Relaxed structures from a DFT study of the aqueous cleavage of the Si-N bond of Si(NH2)(OH)2-NHSiH3 (a cluster model of silicon nitride) by OH⁻; 3 further explicit waters

They can include metastable forms and fragments. Learned potentials proposed many of the starting structures.

The reactants' complex (15 H, 2 N, 6 O and 2 Si atoms, charge -1, singlet), relaxed in B3LYP-D4 in a continuum of water:
25
pbc="F F F"
N -0.775 -1.34 0.251
Si 0.56 -0.257 0.582
O 1.04 0.502 -0.736
O -0.028 0.781 1.75
N 1.827 -1.166 1.347
Si 1.784 -2.765 1.985
O -1.783 2.548 0.431
O 0.641 3.095 -0.813
O -2.56 0.363 -1.14
O -0.406 0.562 -2.923
H -0.612 -2.081 -0.432
H -1.246 -1.748 1.06
H -0.284 -0.271 -3.4
H -0.686 1.43 1.41
H 2.733 -0.7 1.408
H 1.624 -3.814 0.939
H 0.658 -2.955 2.939
H 3.062 -3.022 2.697
H -0.998 2.875 -0.068
H 0.585 3.326 -1.752
H 0.836 2.102 -0.796
H -2.035 -0.283 -0.592
H -2.152 1.836 -0.145
H 0.172 0.483 -2.095
H -1.957 0.499 -1.906

The products' complex (15 H, 2 N, 6 O and 2 Si atoms, charge -1, singlet), relaxed in B3LYP-D4 in a continuum of water:
25
pbc="F F F"
N -2.522 0.042 0.487
Si -1.225 1.182 0.753
O -0.23 0.502 1.881
O -1.744 2.52 1.617
N 0.98 -1.852 1.012
Si 2.538 -1.521 0.317
O -0.568 1.573 -0.641
O 1.829 2.661 -0.655
O -1.367 -2.116 -0.958
O -0.103 -0.17 -2.527
H -3.019 -0.27 1.323
H -3.218 0.325 -0.204
H 0.223 -0.343 1.607
H -2.259 3.167 1.115
H 0.971 -2.507 1.797
H 2.363 -0.481 -0.724
H 3.425 -1.021 1.395
H 3.2 -2.698 -0.313
H 0.237 -2.12 0.352
H 0.901 2.267 -0.632
H 1.692 3.618 -0.654
H -0.878 -1.564 -1.609
H -1.813 -1.429 -0.396
H 0.86 -0.275 -2.551
H -0.271 0.51 -1.792

An intermediate (15 H, 2 N, 6 O and 2 Si atoms, charge -1, singlet), relaxed in B3LYP-D4 in a continuum of water:
25
pbc="F F F"
N -0.63 -1.201 1.725
Si 0.615 -0.207 0.337
O 1.714 -1.404 0.838
O 1.808 0.613 -0.665
N 0.422 1.209 1.344
Si 1.136 2.735 0.998
O -0.479 -0.582 -0.809
O 0.04 0.376 -3.152
O -2.919 0.284 -0.398
O -1.165 -3.088 -1.122
H -0.759 -2.171 1.43
H -1.563 -0.782 1.758
H 2.557 -1.303 0.373
H 1.5 0.731 -1.577
H -0.179 1.181 2.164
H 0.77 3.312 -0.324
H 2.619 2.779 1.107
H 0.616 3.683 2.028
H -0.269 -1.224 2.682
H -0.191 -0.042 -2.251
H 0.374 -0.355 -3.692
H -1.972 -0.035 -0.547
H -2.826 1.212 -0.138
H -0.876 -2.127 -0.994
H -0.341 -3.596 -1.116

An intermediate (15 H, 2 N, 6 O and 2 Si atoms, charge -1, singlet), relaxed in B3LYP-D4 in a continuum of water:
25
pbc="F F F"
N 0.976 -0.81 0.135
Si -0.074 0.53 -0.362
O -1.174 1.191 0.758
O 1.133 1.743 0.211
N -0.036 1.135 -2.008
Si -0.73 0.395 -3.394
O -1.319 -0.693 -0.799
O -1.865 -2.324 1.36
O 1.582 1.395 2.899
O 0.453 -1.268 2.773
H 1.978 -0.623 0.117
H 0.801 -1.703 -0.325
H -0.816 1.966 1.212
H 1.971 1.716 -0.271
H 0.545 1.953 -2.186
H -0.321 1.202 -4.58
H -0.27 -1 -3.641
H -2.219 0.362 -3.394
H -2.195 -0.298 -0.906
H -1.676 -1.759 0.568
H -1.165 -2.064 1.991
H 1.215 0.497 3.029
H 1.462 1.552 1.927
H 0.69 -1.135 1.796
H 1.054 -1.959 3.091

An intermediate (15 H, 2 N, 6 O and 2 Si atoms, charge -1, singlet), relaxed in B3LYP-D4 in a continuum of water:
25
pbc="F F F"
N -1.131 2.325 1.052
Si -0.82 0.95 -0.422
O -0.581 -0.172 -1.717
O -1.632 -0.09 0.604
N 0.903 1.21 -0.211
Si 2.061 0.615 -1.354
O 0.717 -3.156 1.141
O 1.549 -0.662 2.029
O -1.169 -2.46 -0.437
O -1.7 2.052 -1.357
H -2.132 2.433 1.233
H -0.702 2.043 1.938
H -0.759 -1.106 -1.431
H -1.583 -1.043 0.279
H 1.229 1.993 0.355
H 3.377 1.178 -0.933
H 2.202 -0.861 -1.336
H 1.846 1.05 -2.758
H 0.329 -3.646 1.88
H 1.291 -0.051 1.308
H -0.074 -2.94 0.512
H -1.87 -3.087 -0.66
H -1.828 1.719 -2.257
H 1.248 -1.551 1.719
H -0.772 3.256 0.823

An intermediate (15 H, 2 N, 6 O and 2 Si atoms, charge -1, singlet), relaxed in B3LYP-D4 in a continuum of water:
25
pbc="F F F"
N 1.203 2.341 -0.395
Si 0.04 0.748 -0.571
O -1.137 1.561 0.273
O 0.115 1.041 -2.226
N -1.274 -0.818 -0.893
Si -0.459 -2.387 -1.093
O -0.076 -0.916 2.56
O 1.055 -0.242 0.17
O -2.479 -0.265 1.529
O 3.508 0.244 0.846
H 2.105 2.21 -0.862
H 0.783 3.188 -0.787
H -1.766 0.949 0.789
H -0.395 0.465 -2.81
H -1.934 -0.627 -1.655
H -1.43 -3.323 -1.721
H 0.695 -2.252 -2.007
H -0.074 -2.931 0.221
H -1.864 -0.808 -0.02
H 2.537 0.081 0.588
H 0.401 -0.703 1.714
H -3.402 -0.185 1.807
H 3.466 0.813 1.627
H -1.023 -0.718 2.326
H 1.404 2.534 0.589
